Relaxed structures: P63/mmc V2AlC(0001) on Fm-3m LiBr(100)

15 cells of V2AlC(0001) on 7 of LiBr(100), with [1-210] along [01-3]; the film is strained by +0.0% and −3.8% in the plane and +1.1% along its normal. The learned potential PET-MAD placed the film on the substrate, for up to three pairs of terminations. DFT then relaxed up to 6 Å on each side of the interface, with the rest of the substrate held and the rest of the film rigid, and the same atoms of each slab alone.

The interface (30 Al, 49 Br, 30 C, 49 Li and 60 V atoms), relaxed in r2SCAN+rVV10:
218
Lattice="3.8478 7.6956 0 -11.5434 3.8478 0 0 0 43.2" pbc="T T F"
Br -1.922 1.92 6.612
Br -9.618 5.768 6.612
Br -5.77 5.768 6.612
Br -1.922 5.768 6.612
Br 1.925 5.768 6.612
Br -5.77 9.615 6.612
Br -1.922 9.615 6.612
Li 0.002 0.001 6.847
Li -7.694 3.849 6.847
Li -3.846 3.849 6.847
Li 0.002 3.849 6.847
Li -7.694 7.697 6.847
Li -3.846 7.697 6.847
Li 0.002 7.697 6.847
Li -5.76 1.931 9.325
Li -1.912 1.931 9.325
Li -9.608 5.779 9.325
Li -5.76 5.779 9.325
Li -1.912 5.779 9.325
Li 1.936 5.779 9.325
Li -5.76 9.627 9.325
Br -7.694 3.845 9.409
Br -3.846 3.845 9.409
Br 0.002 3.844 9.409
Br -7.694 7.692 9.409
Br -3.846 7.692 9.409
Br 0.002 7.692 9.409
Br -7.694 11.54 9.409
Li 0 0 12.092
Br -5.772 1.924 12.092
Br -1.924 1.924 12.092
Li -7.696 3.848 12.092
Li -3.848 3.848 12.092
Li 0 3.848 12.092
Br -9.62 5.772 12.092
Br -5.772 5.772 12.092
Br -1.924 5.772 12.092
Br 1.924 5.772 12.092
Li -7.696 7.696 12.092
Li -3.848 7.696 12.092
Li 0 7.696 12.092
Br -5.772 9.62 12.092
Br 0 0 14.813
Li -5.772 1.924 14.813
Li -1.924 1.924 14.813
Br -7.696 3.848 14.813
Br -3.848 3.848 14.813
Br 0 3.848 14.813
Li -9.62 5.772 14.813
Li -5.772 5.772 14.813
Li -1.924 5.772 14.813
Li 1.924 5.772 14.813
Br -7.696 7.696 14.813
Br -3.848 7.696 14.813
Br 0 7.696 14.813
Li -5.772 9.62 14.813
Li 0 0 17.534
Br -5.772 1.924 17.534
Br -1.924 1.924 17.534
Li -7.696 3.848 17.534
Li -3.848 3.848 17.534
Li 0 3.848 17.534
Br -9.62 5.772 17.534
Br -5.772 5.772 17.534
Br -1.924 5.772 17.534
Br 1.924 5.772 17.534
Li -7.696 7.696 17.534
Li -3.848 7.696 17.534
Li 0 7.696 17.534
Br -5.772 9.62 17.534
Li -1.94 5.72 20.147
Li -1.904 1.932 20.152
Br -3.856 3.835 20.228
Li -9.629 5.785 20.218
Li 1.934 5.807 20.171
Br -7.693 11.528 20.204
Br -7.69 3.832 20.256
Br 0.023 3.924 20.281
Li -5.758 5.773 20.273
Br -0.061 7.601 20.326
Br -3.835 7.66 20.311
Br -7.683 7.769 20.296
Li -5.776 9.642 20.29
Li -1.935 9.591 20.256
Br -1.932 1.87 22.66
Br -9.533 5.881 22.82
Br -5.709 5.724 22.945
Li -7.714 3.953 23.014
Br -2.078 9.502 23.023
Li 0.134 0.349 23.062
Li -3.997 3.436 23.053
Li -0.017 3.483 23.125
Li -3.881 7.539 23.113
Li -7.614 7.751 23.088
Li 0.02 7.944 23.128
Br -5.831 9.788 23.15
Br 2.079 6.167 23.544
Br -2.056 5.174 23.593
V -4.711 1.576 25.611
V -1.893 1.796 25.564
V 0.934 2.072 25.6
V 2.207 4.637 25.647
V -4.973 6.444 25.626
V -6.494 8.721 25.648
V -9.057 3.572 25.659
V -6.231 3.86 25.677
V -3.419 4.144 25.698
V -0.618 4.4 25.688
V -7.802 6.204 25.66
V -2.133 6.674 25.672
V 0.697 6.947 25.677
V 3.454 7.2 25.695
V -3.665 9.005 25.671
C -0.421 1.142 26.731
C -1.949 3.433 26.743
C -9.145 5.223 26.715
C -6.321 5.49 26.729
C -5.025 8.063 26.748
C -2.208 8.327 26.744
C 0.613 8.582 26.733
C -6.584 10.352 26.745
C -7.589 2.93 26.781
C -4.766 3.185 26.779
C 0.862 3.689 26.752
C -3.495 5.763 26.772
C -0.669 6.013 26.791
C 2.142 6.247 26.805
C -7.856 7.808 26.767
V -6.118 2.245 27.934
V -3.298 2.496 27.909
V -0.487 2.753 27.905
V -10.492 4.302 27.898
V -7.678 4.56 27.912
V -4.851 4.82 27.919
V 0.794 5.309 27.936
V -9.212 6.847 27.914
V -6.383 7.115 27.915
V -3.563 7.379 27.919
V -0.741 7.65 27.912
V 2.079 7.904 27.925
V -7.923 9.414 27.933
V -5.104 9.684 27.924
V -2.026 5.069 27.954
Al -4.649 1.568 30.09
Al -1.827 1.825 30.09
Al 0.994 2.081 30.09
Al -9.01 3.62 30.09
Al -6.188 3.877 30.09
Al -3.366 4.133 30.09
Al -0.545 4.39 30.09
Al 2.277 4.646 30.09
Al -7.727 6.185 30.09
Al -4.906 6.442 30.09
Al -2.084 6.699 30.09
Al 0.738 6.955 30.09
Al 3.559 7.212 30.09
Al -6.445 8.751 30.09
Al -3.623 9.007 30.09
V -6.121 2.25 32.253
V -3.299 2.507 32.253
V -0.477 2.763 32.253
V -10.482 4.302 32.253
V -7.66 4.559 32.253
V -4.838 4.815 32.253
V -2.016 5.072 32.253
V 0.805 5.329 32.253
V -9.199 6.868 32.253
V -6.377 7.124 32.253
V -3.556 7.381 32.253
V -0.734 7.637 32.253
V 2.088 7.894 32.253
V -7.916 9.433 32.253
V -5.095 9.689 32.253
C -0.398 1.139 33.407
C -7.58 2.934 33.407
C -4.759 3.191 33.407
C -1.937 3.447 33.407
C 0.885 3.704 33.407
C -9.12 5.243 33.407
C -6.298 5.5 33.407
C -3.476 5.756 33.407
C -0.654 6.012 33.407
C 2.167 6.269 33.407
C -7.837 7.808 33.407
C -5.015 8.065 33.407
C -2.193 8.321 33.407
C 0.628 8.578 33.407
C -6.554 10.373 33.407
V -4.678 1.564 34.547
V -1.856 1.82 34.547
V 0.965 2.077 34.547
V -9.039 3.616 34.547
V -6.217 3.873 34.547
V -3.396 4.129 34.547
V -0.574 4.386 34.547
V 2.248 4.642 34.547
V -7.756 6.181 34.547
V -4.935 6.438 34.547
V -2.113 6.694 34.547
V 0.709 6.951 34.547
V 3.53 7.207 34.547
V -6.474 8.746 34.547
V -3.652 9.003 34.547
Al -6.144 2.248 36.757
Al -3.322 2.505 36.757
Al -0.5 2.761 36.757
Al -10.504 4.3 36.757
Al -7.683 4.557 36.757
Al -4.861 4.813 36.757
Al -2.039 5.07 36.757
Al 0.782 5.326 36.757
Al -9.222 6.865 36.757
Al -6.4 7.122 36.757
Al -3.578 7.378 36.757
Al -0.757 7.635 36.757
Al 2.065 7.891 36.757
Al -7.939 9.431 36.757
Al -5.117 9.687 36.757

The strained slab of P63/mmc V2AlC(0001) alone (30 Al, 30 C and 60 V atoms), relaxed in r2SCAN+rVV10:
120
Lattice="3.8478 7.6956 0 -11.5434 3.8478 0 0 0 25.6" pbc="T T F"
V -1.907 1.827 7.254
V 0.915 2.082 7.254
V -9.089 3.622 7.254
V -6.268 3.878 7.254
V -3.446 4.135 7.254
V -0.625 4.391 7.254
V 2.197 4.648 7.254
V -7.807 6.187 7.254
V -4.985 6.444 7.254
V -2.163 6.7 7.254
V 0.658 6.956 7.254
V 3.48 7.213 7.254
V -6.524 8.752 7.254
V -3.703 9.009 7.254
V -0.881 9.265 7.254
C -0.437 1.142 8.333
C -7.62 2.937 8.334
C -4.798 3.194 8.333
C -1.977 3.45 8.334
C 0.845 3.707 8.333
C -9.159 5.246 8.333
C -6.337 5.503 8.333
C -3.516 5.759 8.334
C -0.694 6.016 8.334
C 2.128 6.272 8.334
C -7.877 7.811 8.334
C -5.055 8.068 8.334
C -2.233 8.325 8.333
C 0.589 8.581 8.333
C -6.594 10.377 8.333
V -6.156 2.255 9.503
V -3.334 2.511 9.503
V -0.513 2.768 9.503
V -10.517 4.307 9.503
V -7.695 4.564 9.503
V -4.873 4.82 9.503
V -2.052 5.077 9.503
V 0.77 5.333 9.503
V -9.234 6.872 9.503
V -6.412 7.129 9.503
V -3.591 7.385 9.503
V -0.769 7.642 9.503
V 2.053 7.899 9.503
V -7.952 9.438 9.503
V -5.13 9.694 9.503
Al -4.677 1.577 11.68
Al -1.856 1.834 11.68
Al 0.966 2.09 11.68
Al -9.038 3.629 11.68
Al -6.217 3.886 11.68
Al -3.395 4.142 11.68
Al -0.573 4.399 11.68
Al 2.249 4.655 11.68
Al -7.756 6.194 11.68
Al -4.934 6.451 11.68
Al -2.112 6.707 11.68
Al 0.709 6.964 11.68
Al 3.531 7.22 11.68
Al -6.473 8.759 11.68
Al -3.651 9.016 11.68
V -6.149 2.259 13.843
V -3.327 2.516 13.843
V -0.506 2.772 13.843
V -10.51 4.311 13.843
V -7.688 4.568 13.843
V -4.866 4.824 13.843
V -2.045 5.081 13.843
V 0.777 5.337 13.843
V -9.227 6.877 13.843
V -6.405 7.133 13.843
V -3.584 7.389 13.843
V -0.762 7.646 13.843
V 2.06 7.903 13.843
V -7.945 9.442 13.843
V -5.123 9.698 13.843
C -0.426 1.147 14.997
C -7.609 2.943 14.997
C -4.787 3.2 14.997
C -1.965 3.456 14.997
C 0.856 3.713 14.997
C -9.148 5.252 14.997
C -6.326 5.508 14.997
C -3.504 5.765 14.997
C -0.683 6.021 14.997
C 2.139 6.278 14.997
C -7.865 7.817 14.997
C -5.044 8.074 14.997
C -2.222 8.33 14.997
C 0.6 8.587 14.997
C -6.583 10.382 14.997
V -4.706 1.573 16.137
V -1.885 1.829 16.137
V 0.937 2.086 16.137
V -9.067 3.625 16.137
V -6.246 3.881 16.137
V -3.424 4.138 16.137
V -0.602 4.394 16.137
V 2.22 4.651 16.137
V -7.785 6.19 16.137
V -4.963 6.447 16.137
V -2.141 6.703 16.137
V 0.68 6.96 16.137
V 3.502 7.216 16.137
V -6.502 8.755 16.137
V -3.68 9.012 16.137
Al -6.172 2.257 18.347
Al -3.35 2.514 18.347
Al -0.528 2.77 18.347
Al -10.533 4.309 18.347
Al -7.711 4.566 18.347
Al -4.889 4.822 18.347
Al -2.067 5.079 18.347
Al 0.754 5.335 18.347
Al -9.25 6.874 18.347
Al -6.428 7.131 18.347
Al -3.607 7.387 18.347
Al -0.785 7.644 18.347
Al 2.037 7.9 18.347
Al -7.968 9.44 18.347
Al -5.146 9.696 18.347

The interface (30 Al, 49 Br, 30 C, 49 Li and 60 V atoms), relaxed in r2SCAN+rVV10:
218
Lattice="3.8478 7.6956 0 -11.5434 3.8478 0 0 0 44.8" pbc="T T F"
Br -1.922 1.92 7.08
Br -9.618 5.768 7.08
Br -5.77 5.768 7.08
Br -1.922 5.768 7.08
Br 1.925 5.768 7.08
Br -5.77 9.615 7.08
Br -1.922 9.615 7.08
Li 0.002 0.001 7.315
Li -7.694 3.849 7.315
Li -3.846 3.849 7.315
Li 0.002 3.849 7.315
Li -7.694 7.697 7.315
Li -3.846 7.697 7.315
Li 0.002 7.697 7.315
Li -5.76 1.931 9.794
Li -1.912 1.931 9.794
Li -9.608 5.779 9.794
Li -5.76 5.779 9.794
Li -1.912 5.779 9.794
Li 1.936 5.779 9.794
Li -5.76 9.627 9.794
Br -7.694 3.845 9.878
Br -3.846 3.845 9.878
Br 0.002 3.844 9.878
Br -7.694 7.692 9.878
Br -3.846 7.692 9.878
Br 0.002 7.692 9.878
Br -7.694 11.54 9.878
Li 0 0 12.56
Br -5.772 1.924 12.56
Br -1.924 1.924 12.56
Li -7.696 3.848 12.56
Li -3.848 3.848 12.56
Li 0 3.848 12.56
Br -9.62 5.772 12.56
Br -5.772 5.772 12.56
Br -1.924 5.772 12.56
Br 1.924 5.772 12.56
Li -7.696 7.696 12.56
Li -3.848 7.696 12.56
Li 0 7.696 12.56
Br -5.772 9.62 12.56
Br 0 0 15.281
Li -5.772 1.924 15.281
Li -1.924 1.924 15.281
Br -7.696 3.848 15.281
Br -3.848 3.848 15.281
Br 0 3.848 15.281
Li -9.62 5.772 15.281
Li -5.772 5.772 15.281
Li -1.924 5.772 15.281
Li 1.924 5.772 15.281
Br -7.696 7.696 15.281
Br -3.848 7.696 15.281
Br 0 7.696 15.281
Li -5.772 9.62 15.281
Li 0 0 18.002
Br -5.772 1.924 18.002
Br -1.924 1.924 18.002
Li -7.696 3.848 18.002
Li -3.848 3.848 18.002
Li 0 3.848 18.002
Br -9.62 5.772 18.002
Br -5.772 5.772 18.002
Br -1.924 5.772 18.002
Br 1.924 5.772 18.002
Li -7.696 7.696 18.002
Li -3.848 7.696 18.002
Li 0 7.696 18.002
Br -5.772 9.62 18.002
Li -5.766 1.925 20.699
Li -1.918 1.93 20.698
Br -11.528 3.855 20.656
Br -7.687 3.856 20.666
Br -3.843 3.85 20.661
Br 0.008 3.853 20.65
Li -9.607 5.784 20.702
Li -5.759 5.774 20.711
Li -1.922 5.773 20.701
Li 1.94 5.776 20.698
Br -7.679 7.701 20.66
Br -3.842 7.699 20.662
Br 0.01 7.697 20.655
Li -5.757 9.624 20.701
Li 0.011 0.022 23.267
Br -5.756 1.922 23.334
Br -1.906 1.93 23.337
Li -3.836 3.843 23.298
Li -7.672 3.856 23.289
Li 0.016 3.852 23.26
Br -9.605 5.799 23.347
Br -1.915 5.769 23.34
Br 1.94 5.779 23.328
Li -7.68 7.713 23.287
Li -3.83 7.705 23.296
Li 0.014 7.695 23.267
Br -5.753 5.783 23.366
Br -5.757 9.634 23.352
Al -3.848 2.168 26.818
Al -0.986 2.418 26.846
Al -11.058 3.924 26.797
Al -8.181 4.178 26.791
Al -5.382 4.425 26.798
Al -2.618 4.672 26.794
Al 0.228 4.937 26.801
Al -9.751 6.513 26.848
Al -6.955 6.782 26.823
Al -4.077 7.053 26.81
Al -1.24 7.294 26.834
Al 1.522 7.526 26.825
Al -8.442 9.04 26.811
Al -5.652 9.294 26.81
Al -2.87 9.569 26.815
V -0.954 0.766 28.994
V -5.32 2.82 28.975
V -2.496 3.076 28.985
V 0.327 3.333 29.012
V -9.679 4.864 28.973
V -6.858 5.126 28.98
V -4.035 5.388 28.984
V -1.212 5.641 28.972
V 1.605 5.894 28.968
V -8.399 7.436 29.008
V -5.575 7.69 28.986
V -2.748 7.949 28.995
V 0.075 8.212 29.008
V -7.117 9.998 28.985
V -4.296 10.257 28.99
C -2.422 1.453 30.137
C 0.398 1.7 30.134
C -9.611 3.244 30.126
C -6.789 3.502 30.124
C -3.967 3.759 30.124
C -1.145 4.018 30.131
C 1.678 4.276 30.137
C -8.327 5.804 30.128
C -5.505 6.066 30.126
C -2.682 6.322 30.127
C 0.139 6.577 30.126
C 2.958 6.833 30.126
C -7.043 8.374 30.134
C -4.222 8.63 30.13
C -1.399 8.892 30.133
V -3.896 2.136 31.272
V -1.074 2.388 31.275
V -11.076 3.925 31.273
V -8.257 4.183 31.27
V -5.435 4.44 31.268
V -2.612 4.698 31.27
V 0.209 4.957 31.273
V -9.794 6.487 31.276
V -6.972 6.746 31.274
V -4.153 7.005 31.272
V -1.33 7.26 31.273
V 1.494 7.515 31.274
V -8.514 9.059 31.273
V -5.692 9.312 31.272
V -2.869 9.572 31.271
Al -1.014 0.758 33.443
Al -5.375 2.81 33.443
Al -2.553 3.067 33.443
Al 0.268 3.323 33.443
Al -9.736 4.862 33.443
Al -6.914 5.119 33.443
Al -4.092 5.375 33.443
Al -1.271 5.632 33.443
Al 1.551 5.889 33.443
Al -8.453 7.428 33.443
Al -5.632 7.684 33.443
Al -2.81 7.941 33.443
Al 0.012 8.197 33.443
Al -7.171 9.993 33.443
Al -4.349 10.249 33.443
V -3.899 2.131 35.61
V -1.077 2.387 35.61
V -11.082 3.926 35.61
V -8.26 4.183 35.61
V -5.438 4.439 35.61
V -2.616 4.696 35.61
V 0.205 4.952 35.61
V -9.799 6.492 35.61
V -6.977 6.748 35.61
V -4.155 7.005 35.61
V -1.334 7.261 35.61
V 1.488 7.518 35.61
V -8.516 9.057 35.61
V -5.695 9.313 35.61
V -2.873 9.57 35.61
C -2.442 1.448 36.773
C 0.38 1.704 36.773
C -9.624 3.243 36.773
C -6.803 3.5 36.773
C -3.981 3.756 36.773
C -1.159 4.013 36.773
C 1.662 4.269 36.773
C -8.342 5.809 36.773
C -5.52 6.065 36.773
C -2.698 6.322 36.773
C 0.123 6.578 36.773
C 2.945 6.835 36.773
C -7.059 8.374 36.773
C -4.238 8.63 36.773
C -1.416 8.887 36.773
V -0.985 0.763 37.867
V -5.346 2.816 37.867
V -2.525 3.072 37.867
V 0.297 3.329 37.867
V -9.707 4.868 37.867
V -6.885 5.124 37.867
V -4.064 5.381 37.867
V -1.242 5.637 37.867
V 1.58 5.894 37.867
V -8.425 7.433 37.867
V -5.603 7.689 37.867
V -2.781 7.946 37.867
V 0.041 8.202 37.867
V -7.142 9.998 37.867
V -4.32 10.255 37.867

The strained slab of P63/mmc V2AlC(0001) alone (30 Al, 30 C and 60 V atoms), relaxed in r2SCAN+rVV10:
120
Lattice="3.8478 7.6956 0 -11.5434 3.8478 0 0 0 25.6" pbc="T T F"
Al -3.833 2.139 7.29
Al -1.012 2.396 7.29
Al -11.016 3.935 7.29
Al -8.194 4.191 7.29
Al -5.372 4.448 7.29
Al -2.551 4.704 7.29
Al 0.271 4.961 7.29
Al -9.733 6.5 7.29
Al -6.912 6.756 7.29
Al -4.09 7.013 7.29
Al -1.268 7.269 7.29
Al 1.554 7.526 7.29
Al -8.451 9.065 7.29
Al -5.629 9.322 7.29
Al -2.807 9.578 7.29
V -0.937 0.765 9.463
V -5.298 2.817 9.463
V -2.476 3.073 9.463
V 0.346 3.33 9.463
V -9.659 4.869 9.463
V -6.837 5.126 9.463
V -4.015 5.382 9.463
V -1.194 5.639 9.463
V 1.628 5.895 9.463
V -8.376 7.434 9.463
V -5.554 7.691 9.463
V -2.733 7.947 9.463
V 0.089 8.204 9.463
V -7.093 9.999 9.463
V -4.272 10.256 9.463
C -2.406 1.448 10.607
C 0.416 1.705 10.607
C -9.588 3.244 10.607
C -6.767 3.501 10.607
C -3.945 3.757 10.607
C -1.123 4.014 10.607
C 1.699 4.27 10.607
C -8.306 5.809 10.607
C -5.484 6.066 10.607
C -2.662 6.322 10.607
C 0.159 6.579 10.607
C 2.981 6.835 10.607
C -7.023 8.374 10.607
C -4.201 8.631 10.607
C -1.38 8.887 10.607
V -3.873 2.132 11.75
V -1.052 2.388 11.75
V -11.056 3.927 11.75
V -8.234 4.184 11.75
V -5.412 4.44 11.75
V -2.591 4.697 11.75
V 0.231 4.953 11.75
V -9.773 6.492 11.75
V -6.952 6.749 11.75
V -4.13 7.005 11.75
V -1.308 7.262 11.75
V 1.514 7.518 11.75
V -8.491 9.058 11.75
V -5.669 9.314 11.75
V -2.847 9.571 11.75
Al -0.992 0.758 13.92
Al -5.353 2.81 13.92
Al -2.531 3.067 13.92
Al 0.29 3.323 13.92
Al -9.714 4.862 13.92
Al -6.892 5.119 13.92
Al -4.07 5.375 13.92
Al -1.249 5.632 13.92
Al 1.573 5.888 13.92
Al -8.431 7.427 13.92
Al -5.61 7.684 13.92
Al -2.788 7.94 13.92
Al 0.034 8.197 13.92
Al -7.149 9.993 13.92
Al -4.327 10.249 13.92
V -3.877 2.13 16.087
V -1.055 2.387 16.087
V -11.06 3.926 16.087
V -8.238 4.183 16.087
V -5.416 4.439 16.087
V -2.594 4.696 16.087
V 0.227 4.952 16.087
V -9.777 6.491 16.087
V -6.955 6.748 16.087
V -4.133 7.004 16.087
V -1.312 7.261 16.087
V 1.51 7.517 16.087
V -8.494 9.056 16.087
V -5.673 9.313 16.087
V -2.851 9.569 16.087
C -2.42 1.448 17.25
C 0.402 1.704 17.25
C -9.603 3.243 17.25
C -6.781 3.5 17.25
C -3.959 3.756 17.25
C -1.137 4.013 17.25
C 1.684 4.269 17.25
C -8.32 5.808 17.25
C -5.498 6.065 17.25
C -2.676 6.321 17.25
C 0.145 6.578 17.25
C 2.967 6.834 17.25
C -7.037 8.373 17.25
C -4.216 8.63 17.25
C -1.394 8.886 17.25
V -0.963 0.763 18.344
V -5.324 2.815 18.344
V -2.503 3.072 18.344
V 0.319 3.328 18.344
V -9.685 4.867 18.344
V -6.863 5.124 18.344
V -4.042 5.38 18.344
V -1.22 5.637 18.344
V 1.602 5.893 18.344
V -8.402 7.433 18.344
V -5.581 7.689 18.344
V -2.759 7.946 18.344
V 0.063 8.202 18.344
V -7.12 9.998 18.344
V -4.298 10.254 18.344
